Relaxed structures: P4/mmm FePt(100) on F-43m YNiBi(110)

3 cells of FePt(100) on 1 of YNiBi(110), with [011] along [1-10]; the film is strained by +0.1% and −3.8% in the plane and +2.1% along its normal. The learned potential PET-MAD placed the film on the substrate, for up to three pairs of terminations. DFT then relaxed up to 6 Å on each side of the interface, with the rest of the substrate held and the rest of the film rigid, and the same atoms of each slab alone.

The interface (10 Bi, 15 Fe, 10 Ni, 15 Pt and 10 Y atoms), relaxed in r2SCAN+rVV10:
60
Lattice="4.5449 0 0 0 6.4275 0 0 0 50.4" pbc="T T F"
Bi 2.272 0.04 7.535
Y 2.27 3.206 7.706
Ni 4.541 1.529 7.86
Bi 4.542 3.231 9.943
Ni 2.272 4.821 9.913
Y 4.544 6.426 9.923
Bi 2.272 0 12.22
Ni 0 1.607 12.22
Y 2.272 3.214 12.22
Y 0 0 14.492
Bi 0 3.214 14.492
Ni 2.272 4.821 14.492
Bi 2.272 0 16.765
Ni 0 1.607 16.765
Y 2.272 3.214 16.765
Y 0 0 19.037
Bi 0 3.214 19.037
Ni 2.272 4.821 19.037
Bi 2.272 0 21.31
Ni 0 1.607 21.31
Y 2.272 3.214 21.31
Bi 0 3.21 23.569
Ni 2.277 4.825 23.579
Y 0.009 6.423 23.604
Y 2.261 3.199 25.813
Ni 0.011 1.593 25.855
Bi 2.296 6.422 25.909
Bi 4.48 3.322 27.982
Ni 2.27 4.847 28.162
Y 0.072 0.098 28.346
Pt 2.551 6.399 30.289
Pt 4.123 2.098 30.393
Pt 1.133 4.239 30.364
Fe 1.844 2.079 31.683
Fe 3.369 4.311 31.689
Fe 0.282 6.361 31.708
Pt 4.088 2.11 33.123
Pt 1.085 4.231 33.109
Pt 2.568 6.404 33.12
Fe 1.825 2.109 34.505
Fe 3.349 4.254 34.496
Fe 0.306 6.383 34.493
Pt 4.1 2.107 35.866
Pt 1.07 4.249 35.866
Pt 2.585 6.392 35.866
Fe 1.827 2.107 37.258
Fe 3.342 4.249 37.258
Fe 0.312 6.392 37.258
Pt 4.1 2.107 38.649
Pt 1.07 4.249 38.649
Pt 2.585 6.392 38.649
Fe 1.827 2.107 40.041
Fe 3.342 4.249 40.041
Fe 0.312 6.392 40.041
Pt 4.1 2.107 41.432
Pt 1.07 4.249 41.432
Pt 2.585 6.392 41.432
Fe 1.827 2.107 42.824
Fe 3.342 4.249 42.824
Fe 0.312 6.392 42.824

The slab of F-43m YNiBi(110) alone (10 Bi, 10 Ni and 10 Y atoms), relaxed in r2SCAN+rVV10:
30
Lattice="4.5449 0 0 0 6.4275 0 0 0 34.56" pbc="T T F"
Bi 2.272 0.04 6.915
Y 2.27 3.206 7.086
Ni 4.541 1.529 7.24
Bi 4.542 3.231 9.323
Ni 2.272 4.821 9.293
Y 4.544 6.426 9.303
Bi 2.272 0 11.6
Ni 0 1.607 11.6
Y 2.272 3.214 11.6
Y 0 0 13.873
Bi 0 3.214 13.873
Ni 2.272 4.821 13.873
Bi 2.272 0 16.145
Ni 0 1.607 16.145
Y 2.272 3.214 16.145
Y 0 0 18.417
Bi 0 3.214 18.417
Ni 2.272 4.821 18.417
Bi 2.272 0 20.69
Ni 0 1.607 20.69
Y 2.272 3.214 20.69
Ni 2.273 4.823 22.949
Bi 0 3.206 22.97
Y 0 6.415 22.956
Bi 2.273 0.025 25.22
Ni 0 1.552 25.24
Y 2.273 3.219 25.262
Ni 2.273 4.777 27.292
Y 0.001 6.385 27.437
Bi 0.001 3.186 27.67

The strained slab of P4/mmm FePt(100) alone (15 Fe and 15 Pt atoms), relaxed in r2SCAN+rVV10:
30
Lattice="4.5449 0 0 0 6.4275 0 0 0 25.6" pbc="T T F"
Pt 4.107 2.094 6.646
Pt 1.077 4.237 6.646
Pt 2.592 6.379 6.646
Fe 1.835 2.094 7.912
Fe 3.349 4.236 7.912
Fe 0.32 6.379 7.912
Pt 4.107 2.094 9.372
Pt 1.077 4.237 9.372
Pt 2.592 6.379 9.372
Fe 1.835 2.095 10.749
Fe 3.35 4.237 10.749
Fe 0.32 6.38 10.749
Pt 4.107 2.095 12.104
Pt 1.077 4.238 12.104
Pt 2.592 6.38 12.104
Fe 1.835 2.095 13.496
Fe 3.35 4.238 13.496
Fe 0.32 6.38 13.496
Pt 4.107 2.095 14.887
Pt 1.077 4.238 14.887
Pt 2.592 6.38 14.887
Fe 1.835 2.095 16.279
Fe 3.35 4.238 16.279
Fe 0.32 6.38 16.279
Pt 4.107 2.095 17.671
Pt 1.077 4.238 17.671
Pt 2.592 6.38 17.671
Fe 1.835 2.095 19.062
Fe 3.35 4.238 19.062
Fe 0.32 6.38 19.062

The interface (10 Bi, 15 Fe, 10 Ni, 15 Pt and 10 Y atoms), relaxed in r2SCAN+rVV10:
60
Lattice="4.5449 0 0 0 6.4275 0 0 0 50.4" pbc="T T F"
Bi 2.272 0.04 7.522
Y 2.27 3.206 7.693
Ni 4.541 1.529 7.847
Bi 4.542 3.231 9.93
Ni 2.272 4.821 9.9
Y 4.544 6.426 9.91
Bi 2.272 0 12.207
Ni 0 1.607 12.207
Y 2.272 3.214 12.207
Y 0 0 14.48
Bi 0 3.214 14.48
Ni 2.272 4.821 14.48
Bi 2.272 0 16.752
Ni 0 1.607 16.752
Y 2.272 3.214 16.752
Y 0 0 19.025
Bi 0 3.214 19.025
Ni 2.272 4.821 19.025
Bi 2.272 0 21.297
Ni 0 1.607 21.297
Y 2.272 3.214 21.297
Y 0.003 0.002 23.6
Bi 4.54 3.215 23.575
Ni 2.271 4.826 23.583
Ni 0.005 1.606 25.849
Y 2.254 3.239 25.848
Bi 2.282 0.021 25.912
Bi 4.463 3.256 28.044
Y 0.037 0.043 28.278
Ni 2.232 4.891 28.346
Fe 1.074 4.149 30.392
Fe 2.5 6.291 30.38
Fe 4 2.058 30.496
Pt 0.251 6.309 31.589
Pt 1.763 2.021 31.672
Pt 3.266 4.195 31.71
Fe 4.035 2.038 33.082
Fe 1.005 4.185 33.083
Fe 2.518 6.329 33.087
Pt 1.759 2.045 34.437
Pt 3.281 4.185 34.447
Pt 0.248 6.328 34.416
Fe 4.035 2.044 35.776
Fe 1.005 4.187 35.776
Fe 2.52 6.329 35.776
Pt 1.763 2.044 37.167
Pt 3.278 4.187 37.167
Pt 0.248 6.329 37.167
Fe 4.035 2.044 38.559
Fe 1.005 4.187 38.559
Fe 2.52 6.329 38.559
Pt 1.763 2.044 39.95
Pt 3.278 4.187 39.95
Pt 0.248 6.329 39.95
Fe 4.035 2.044 41.342
Fe 1.005 4.187 41.342
Fe 2.52 6.329 41.342
Pt 1.763 2.044 42.734
Pt 3.278 4.187 42.734
Pt 0.248 6.329 42.734

The strained slab of P4/mmm FePt(100) alone (15 Fe and 15 Pt atoms), relaxed in r2SCAN+rVV10:
30
Lattice="4.5449 0 0 0 6.4275 0 0 0 25.6" pbc="T T F"
Fe 4.043 2.049 6.816
Fe 1.013 4.191 6.816
Fe 2.528 6.334 6.816
Pt 1.77 2.049 7.936
Pt 3.285 4.191 7.936
Pt 0.255 6.334 7.936
Fe 4.043 2.049 9.338
Fe 1.013 4.191 9.338
Fe 2.528 6.334 9.338
Pt 1.77 2.049 10.739
Pt 3.285 4.191 10.739
Pt 0.255 6.334 10.739
Fe 4.043 2.048 12.104
Fe 1.013 4.191 12.104
Fe 2.528 6.333 12.104
Pt 1.77 2.048 13.496
Pt 3.285 4.191 13.496
Pt 0.255 6.333 13.496
Fe 4.043 2.048 14.887
Fe 1.013 4.191 14.887
Fe 2.528 6.333 14.887
Pt 1.77 2.048 16.279
Pt 3.285 4.191 16.279
Pt 0.255 6.333 16.279
Fe 4.043 2.048 17.671
Fe 1.013 4.191 17.671
Fe 2.528 6.333 17.671
Pt 1.77 2.048 19.062
Pt 3.285 4.191 19.062
Pt 0.255 6.333 19.062
